Relaxed structures from a DFT study of SiMe2(NMe2)2 adsorbed on amorphous SiO2 with 4.1 Si-CH3 per nm²

They can include metastable forms and reference structures, such as a clean host or a free molecule. Learned potentials proposed many of the starting structures, and made any amorphous part.

A slab (C12H42N2O54Si30), relaxed in r2SCAN+rVV10 with the first 34 atoms held:
140
Lattice="12.0481 0 0 -0.1842 12.0409 0 0 0 32" pbc="T T F"
H 6.495 8.504 5
H 1.397 2.37 5.221
H 5.891 4.253 5.189
H 11.44 11.547 5.236
O 0.269 11.591 5.618
O 0.771 2.226 5.933
O 8.161 3.645 6.092
H 10.633 4.226 6.212
Si 6.606 3.958 6.436
Si 6.571 8.685 6.449
Si 0.771 0.764 6.654
O 7.192 10.182 6.744
H 2.94 4.14 6.884
Si 9.444 3.98 7.027
O 5.941 2.668 7.147
O 7.549 7.546 7.092
O 5.076 8.57 7.086
O 2.237 0.405 7.21
O 6.488 5.182 7.481
O 9.145 0.083 7.704
O 11.695 0.874 7.784
O 9.067 5.368 7.81
O 3.884 10.753 7.875
O 9.703 2.679 7.951
Si 7.654 6.183 7.968
Si 7.948 10.878 8
Si 3.326 0.06 8.346
Si 10.2 1.178 8.301
Si 4.285 9.267 8.312
O 8.806 9.659 8.647
O 2.967 8.441 8.835
O 6.863 11.426 9.101
O 5.329 9.28 9.562
O 2.308 11.819 9.685
Si 2.996 4.307 8.335
O 2.988 5.902 8.481
O 4.469 1.165 8.659
Si 5.356 2.519 8.665
O 4.364 3.745 8.985
O 1.777 3.635 9.171
O 7.33 6.455 9.527
Si 2.85 7.032 9.597
O 6.514 2.627 9.81
O 10.336 1.089 9.901
Si 9.225 9.485 10.204
O 1.426 6.816 10.349
O 10.706 10.041 10.439
O 11.71 3.277 10.586
O 4.149 7.03 10.584
Si 1.282 3.342 10.688
O 9.043 7.973 10.716
Si 7.107 11.456 10.711
O 9.019 3.142 10.824
Si 10.443 2.336 10.935
Si 4.983 8.399 10.916
Si 7.571 2.41 11.023
Si 7.704 7.088 10.963
Si 2.025 0.32 11.129
O 7.923 0.843 11.059
O 8.207 10.358 11.093
O 1.975 1.954 11.205
O 0.339 11.856 11.355
O 6.425 7.962 11.513
O 1.665 4.593 11.687
Si 11.461 10.607 11.748
O 5.887 11.221 11.744
Si 1.182 6.155 11.819
O 3.974 9.25 11.851
O 8.058 5.99 12.074
O 0.344 9.361 12.193
O 2.796 11.665 12.243
O 10.746 1.771 12.406
O 7.045 2.727 12.531
O 11.736 6.198 12.462
O 1.965 7.206 12.806
Si 3.387 10.311 12.93
O 10.417 11.191 12.862
H 10.409 4.323 13.194
H 8.915 3.475 13.276
Si 1.172 8.555 13.327
Si 6.001 11.193 13.405
Si 10.317 0.651 13.497
H 3.789 2.154 13.538
Si 8.575 5.86 13.625
H 7.108 9.072 13.708
H 8.318 10.343 13.718
O 8.755 0.969 13.825
C 9.478 4.255 13.757
O 6.215 0.673 13.929
Si 7.349 1.816 13.89
O 2.273 9.591 13.868
O 4.568 10.667 13.946
H 2.104 2.348 14.041
Si 11.319 6.664 14.01
O 9.731 6.988 13.975
C 7.315 10.087 14.049
H 4.334 4.427 14.087
C 3.119 2.108 14.404
O 0.07 8.05 14.392
H 6.336 5.422 14.537
H 2.689 4.773 14.614
H 6.724 7.139 14.581
C 7.132 6.139 14.742
H 0.335 0.705 14.816
H 3.127 1.08 14.769
H 9.714 3.958 14.777
H -0.009 4.432 14.878
C 11.318 0.82 15.028
C 3.659 4.377 14.953
H 7.284 10.095 15.141
C 11.894 5.437 15.275
N 3.569 3.016 15.441
H 11.162 1.801 15.481
C 7.136 2.754 15.451
H 6.068 2.973 15.556
H 7.703 3.67 15.557
H 4.048 5.045 15.724
H 0.801 5.784 15.671
H 11.039 0.059 15.76
H 7.406 6.058 15.796
H 11.2 5.37 16.116
H 7.411 2.082 16.268
H 2.339 11.427 16.33
H 4.83 11.965 16.356
H 0.728 2.59 16.897
Si 3.221 2.641 17.103
H 1.456 0.397 17.323
C 4.811 0.401 17.325
C 2.265 11.992 17.273
N 3.476 0.965 17.388
H 5.56 1.177 17.483
C 1.454 3.036 17.579
H 1.298 4.117 17.552
H 5.416 3.571 17.868
H 4.115 4.735 18.098
H 2.349 11.265 18.091
H 4.758 11.684 18.108
C 4.368 3.673 18.157
H 1.222 2.694 18.591
H 4.275 3.376 19.203

A slab (C12H42N2O54Si30), relaxed in r2SCAN+rVV10 with the first 34 atoms held:
140
Lattice="12.0481 0 0 -0.1842 12.0409 0 0 0 32" pbc="T T F"
H 6.495 8.504 5
H 1.397 2.37 5.221
H 5.891 4.253 5.189
H 11.44 11.547 5.236
O 0.269 11.591 5.618
O 0.771 2.226 5.933
O 8.161 3.645 6.092
H 10.633 4.226 6.212
Si 6.606 3.958 6.436
Si 6.571 8.685 6.449
Si 0.771 0.764 6.654
O 7.192 10.182 6.744
H 2.94 4.14 6.884
Si 9.444 3.98 7.027
O 5.941 2.668 7.147
O 7.549 7.546 7.092
O 5.076 8.57 7.086
O 2.237 0.405 7.21
O 6.488 5.182 7.481
O 9.145 0.083 7.704
O 11.695 0.874 7.784
O 9.067 5.368 7.81
O 3.884 10.753 7.875
O 9.703 2.679 7.951
Si 7.654 6.183 7.968
Si 7.948 10.878 8
Si 3.326 0.06 8.346
Si 10.2 1.178 8.301
Si 4.285 9.267 8.312
O 8.806 9.659 8.647
O 2.967 8.441 8.835
O 6.863 11.426 9.101
O 5.329 9.28 9.562
O 2.308 11.819 9.685
Si 2.996 4.307 8.335
O 2.99 5.902 8.479
O 4.469 1.165 8.659
Si 5.356 2.519 8.666
O 4.364 3.744 8.985
O 1.776 3.636 9.171
O 7.33 6.454 9.527
Si 2.85 7.031 9.596
O 6.514 2.626 9.812
O 10.335 1.089 9.902
Si 9.223 9.485 10.204
O 1.426 6.816 10.345
O 10.704 10.043 10.441
O 11.709 3.276 10.586
O 4.149 7.029 10.583
Si 1.28 3.343 10.688
O 9.042 7.973 10.716
Si 7.106 11.456 10.711
O 9.018 3.142 10.826
Si 10.442 2.335 10.935
Si 4.983 8.398 10.916
Si 7.57 2.409 11.025
Si 7.704 7.087 10.964
Si 2.024 0.321 11.128
O 7.923 0.842 11.06
O 8.205 10.357 11.093
O 1.976 1.955 11.205
O 0.337 11.86 11.354
O 6.425 7.961 11.513
O 1.662 4.594 11.687
Si 11.46 10.61 11.749
O 5.886 11.223 11.745
Si 1.178 6.157 11.815
O 3.971 9.249 11.848
O 8.057 5.99 12.074
O 0.345 9.364 12.191
O 2.793 11.663 12.243
O 10.745 1.772 12.408
O 7.042 2.723 12.533
O 11.73 6.204 12.453
O 1.961 7.206 12.804
Si 3.385 10.309 12.929
O 10.418 11.194 12.864
H 10.403 4.321 13.194
H 8.91 3.472 13.283
Si 1.17 8.555 13.326
Si 6.001 11.191 13.406
Si 10.317 0.653 13.501
H 3.757 2.055 13.583
Si 8.572 5.86 13.627
H 7.112 9.071 13.703
H 8.319 10.345 13.719
O 8.755 0.969 13.829
C 9.474 4.254 13.76
O 6.214 0.669 13.935
Si 7.347 1.813 13.893
O 2.273 9.589 13.868
O 4.568 10.662 13.943
H 2.073 2.338 14.044
Si 11.319 6.664 14.004
O 9.729 6.984 13.978
C 7.316 10.086 14.047
H 4.375 4.328 14.08
C 3.068 2.063 14.436
O 0.065 8.052 14.388
H 6.33 5.427 14.531
H 2.733 4.741 14.565
H 6.724 7.142 14.583
C 7.127 6.14 14.741
H 0.334 0.698 14.824
H 3.021 1.047 14.83
H 9.713 3.961 14.78
C 3.683 4.323 14.934
H -0.014 4.426 14.86
C 11.317 0.823 15.032
H 7.283 10.09 15.14
C 11.909 5.432 15.257
H 11.171 1.808 15.482
C 7.132 2.752 15.454
N 3.536 2.98 15.456
H 6.064 2.968 15.562
H 7.697 3.67 15.56
H 0.831 5.77 15.627
H 4.079 4.999 15.694
H 11.031 0.068 15.767
H 7.398 6.054 15.796
H 11.238 5.376 16.117
H 7.411 2.081 16.272
H 4.511 11.787 16.312
H 2.025 11.469 16.512
H 0.696 2.746 16.98
Si 3.193 2.653 17.128
H 5.447 1.046 17.246
C 4.64 0.312 17.252
C 2.262 0.023 17.438
N 3.357 0.968 17.418
H 1.308 0.535 17.564
C 1.464 3.159 17.637
H 1.374 4.247 17.595
H 5.452 3.369 17.927
H 4.307 4.704 18
H 4.642 11.653 18.078
C 4.416 3.627 18.152
H 2.191 11.356 18.269
H 1.237 2.849 18.661
H 4.242 3.43 19.212

A slab (C12H42N2O54Si30), relaxed in r2SCAN+rVV10 with the first 34 atoms held:
140
Lattice="12.0481 0 0 -0.1842 12.0409 0 0 0 32" pbc="T T F"
H 6.495 8.504 5
H 1.397 2.37 5.221
H 5.891 4.253 5.189
H 11.44 11.547 5.236
O 0.269 11.591 5.618
O 0.771 2.226 5.933
O 8.161 3.645 6.092
H 10.633 4.226 6.212
Si 6.606 3.958 6.436
Si 6.571 8.685 6.449
Si 0.771 0.764 6.654
O 7.192 10.182 6.744
H 2.94 4.14 6.884
Si 9.444 3.98 7.027
O 5.941 2.668 7.147
O 7.549 7.546 7.092
O 5.076 8.57 7.086
O 2.237 0.405 7.21
O 6.488 5.182 7.481
O 9.145 0.083 7.704
O 11.695 0.874 7.784
O 9.067 5.368 7.81
O 3.884 10.753 7.875
O 9.703 2.679 7.951
Si 7.654 6.183 7.968
Si 7.948 10.878 8
Si 3.326 0.06 8.346
Si 10.2 1.178 8.301
Si 4.285 9.267 8.312
O 8.806 9.659 8.647
O 2.967 8.441 8.835
O 6.863 11.426 9.101
O 5.329 9.28 9.562
O 2.308 11.819 9.685
Si 2.993 4.305 8.335
O 2.986 5.899 8.478
O 4.469 1.165 8.659
Si 5.354 2.52 8.664
O 4.362 3.744 8.985
O 1.775 3.629 9.172
O 7.331 6.458 9.526
Si 2.851 7.03 9.594
O 6.516 2.632 9.805
O 10.337 1.089 9.902
Si 9.23 9.489 10.202
O 1.428 6.813 10.346
O 10.713 10.044 10.434
O 11.714 3.27 10.599
O 4.153 7.026 10.577
Si 1.286 3.337 10.692
O 9.049 7.979 10.712
Si 7.106 11.456 10.71
O 9.019 3.139 10.832
Si 10.443 2.331 10.942
Si 4.987 8.394 10.914
Si 7.567 2.412 11.022
Si 7.712 7.091 10.96
Si 2.032 0.317 11.134
O 7.916 0.845 11.056
O 8.213 10.363 11.091
O 1.981 1.95 11.212
O 0.349 11.848 11.37
O 6.43 7.96 11.513
O 1.675 4.59 11.685
O 5.888 11.215 11.745
Si 1.188 6.15 11.815
O 3.975 9.242 11.85
Si 11.46 10.602 11.752
O 8.08 5.994 12.063
O 0.328 9.349 12.208
O 2.808 11.662 12.245
O 10.741 1.763 12.415
O 7.025 2.731 12.524
O 11.742 6.189 12.458
O 1.971 7.203 12.8
Si 3.39 10.303 12.929
O 10.404 11.185 12.854
H 10.391 4.288 13.216
H 8.871 3.482 13.261
Si 1.173 8.545 13.332
Si 5.997 11.197 13.406
Si 10.289 0.64 13.495
Si 8.584 5.864 13.618
H 7.101 9.085 13.727
H 8.318 10.348 13.707
O 8.723 0.96 13.798
C 9.448 4.24 13.76
O 6.183 0.682 13.92
Si 7.326 1.818 13.883
O 2.273 9.586 13.865
O 4.571 10.651 13.948
Si 11.34 6.641 14.014
O 9.751 6.969 13.99
H 3.37 2.671 14.094
C 7.318 10.103 14.053
H 1.626 2.838 14.292
O 0.089 8.026 14.407
H 6.323 5.465 14.454
H 2.418 1.294 14.605
H 6.74 7.171 14.553
C 2.521 2.376 14.716
C 7.124 6.161 14.704
H 9.651 3.935 14.784
H 0.255 0.572 14.891
H 11.75 4.369 14.991
H 4.295 4.623 15.024
C 11.244 0.777 15.055
H 7.3 10.123 15.146
C 11.943 5.407 15.249
H 0.978 5.516 15.351
H 3.628 6.204 15.447
H 11.157 1.774 15.489
C 7.15 2.739 15.462
H 7.595 3.726 15.503
H 6.086 2.816 15.711
H 10.874 0.056 15.787
H 7.361 6.05 15.764
H 4.051 0.382 15.874
C 3.98 5.248 15.861
H 7.614 2.127 16.243
H 11.509 5.606 16.232
Si 2.749 2.882 16.498
H 4.868 5.462 16.474
N 2.937 4.591 16.619
H 5.532 0.508 16.81
C 4.452 0.702 16.834
N 4.199 2.112 17.065
H 0.368 2.966 17.278
H 2.051 6.362 17.32
H 1.048 1.343 17.402
C 1.268 2.404 17.539
H 4.023 0.063 17.623
C 2.448 5.412 17.703
H 1.645 4.909 18.241
H 5.874 2.422 18.294
C 4.786 2.568 18.309
H 3.239 5.664 18.426
H 4.593 3.633 18.451
H 1.464 2.558 18.603
H 4.398 2.028 19.187

A slab (C12H42N2O54Si30), relaxed in r2SCAN+rVV10 with the first 34 atoms held:
140
Lattice="12.0481 0 0 -0.1842 12.0409 0 0 0 32" pbc="T T F"
H 6.495 8.504 5
H 1.397 2.37 5.221
H 5.891 4.253 5.189
H 11.44 11.547 5.236
O 0.269 11.591 5.618
O 0.771 2.226 5.933
O 8.161 3.645 6.092
H 10.633 4.226 6.212
Si 6.606 3.958 6.436
Si 6.571 8.685 6.449
Si 0.771 0.764 6.654
O 7.192 10.182 6.744
H 2.94 4.14 6.884
Si 9.444 3.98 7.027
O 5.941 2.668 7.147
O 7.549 7.546 7.092
O 5.076 8.57 7.086
O 2.237 0.405 7.21
O 6.488 5.182 7.481
O 9.145 0.083 7.704
O 11.695 0.874 7.784
O 9.067 5.368 7.81
O 3.884 10.753 7.875
O 9.703 2.679 7.951
Si 7.654 6.183 7.968
Si 7.948 10.878 8
Si 3.326 0.06 8.346
Si 10.2 1.178 8.301
Si 4.285 9.267 8.312
O 8.806 9.659 8.647
O 2.967 8.441 8.835
O 6.863 11.426 9.101
O 5.329 9.28 9.562
O 2.308 11.819 9.685
Si 2.995 4.306 8.336
O 2.98 5.899 8.487
O 4.468 1.166 8.659
Si 5.355 2.519 8.666
O 4.367 3.747 8.984
O 1.78 3.626 9.172
O 7.324 6.46 9.523
Si 2.847 7.033 9.601
O 6.512 2.623 9.814
O 10.332 1.084 9.901
Si 9.229 9.484 10.202
O 1.423 6.824 10.354
O 10.71 10.041 10.438
O 11.71 3.271 10.58
O 4.148 7.031 10.584
Si 1.28 3.34 10.689
O 9.043 7.973 10.713
Si 7.108 11.451 10.71
O 9.016 3.139 10.818
Si 10.441 2.333 10.931
Si 4.982 8.4 10.918
Si 7.57 2.407 11.026
Si 7.703 7.089 10.959
Si 2.029 0.321 11.132
O 7.916 0.838 11.071
O 8.214 10.36 11.092
O 1.978 1.956 11.218
O 0.342 11.859 11.356
O 6.425 7.962 11.514
O 1.654 4.597 11.683
Si 11.463 10.609 11.748
O 5.887 11.197 11.738
Si 1.171 6.158 11.82
O 3.967 9.249 11.851
O 8.06 5.981 12.055
O 0.348 9.364 12.191
O 2.798 11.668 12.252
O 10.741 1.773 12.403
O 7.054 2.726 12.537
O 11.723 6.204 12.459
O 1.955 7.2 12.816
Si 3.385 10.309 12.935
O 10.418 11.195 12.862
H 10.411 4.313 13.195
H 8.914 3.469 13.269
Si 1.166 8.555 13.331
Si 6.008 11.17 13.397
Si 10.329 0.655 13.502
Si 8.568 5.85 13.609
H 3.542 3.084 13.704
H 7.123 9.053 13.709
H 8.326 10.33 13.709
C 9.475 4.249 13.751
O 6.233 0.655 13.905
O 8.772 0.979 13.856
Si 7.356 1.808 13.892
O 2.272 9.587 13.872
O 4.574 10.658 13.946
Si 11.301 6.67 14.009
O 9.709 6.989 13.965
C 7.326 10.071 14.043
H 1.895 3.007 14.341
H 2.816 4.518 14.442
H 6.322 5.368 14.443
O 0.052 8.058 14.387
C 2.896 3.433 14.52
H 6.68 7.089 14.56
C 7.1 6.091 14.7
H 0.376 0.689 14.756
H 9.704 3.956 14.774
H 11.97 4.434 14.901
C 11.37 0.83 15.005
H 4.253 1.236 15.099
H 7.298 10.085 15.136
C 11.855 5.448 15.28
H 11.256 1.821 15.449
C 7.095 2.735 15.456
H 6.062 3.098 15.486
H 7.764 3.567 15.646
H 0.771 5.756 15.687
H 11.104 0.086 15.759
H 2.654 1.063 15.828
N 3.441 3.043 15.806
H 7.343 5.976 15.758
C 3.611 1.604 15.904
H 3.202 6.307 16.017
H 11.157 5.413 16.121
H 4.869 5.782 16.248
H 7.203 2.013 16.27
C 3.883 5.813 16.714
H 4.074 1.331 16.853
H 1.183 2.298 17.032
Si 3.338 4.087 17.172
H 11.864 3.289 17.558
H 3.966 6.452 17.596
N 1.7 4.202 17.731
C 0.861 3.026 17.778
H 5.5 3.285 18.139
C 4.476 3.413 18.498
H 0.235 5.517 18.467
H 1.894 6.109 18.584
C 1.273 5.217 18.669
H 0.867 2.532 18.764
H 4.135 2.454 18.894
H 4.504 4.112 19.339
H 1.312 4.873 19.715
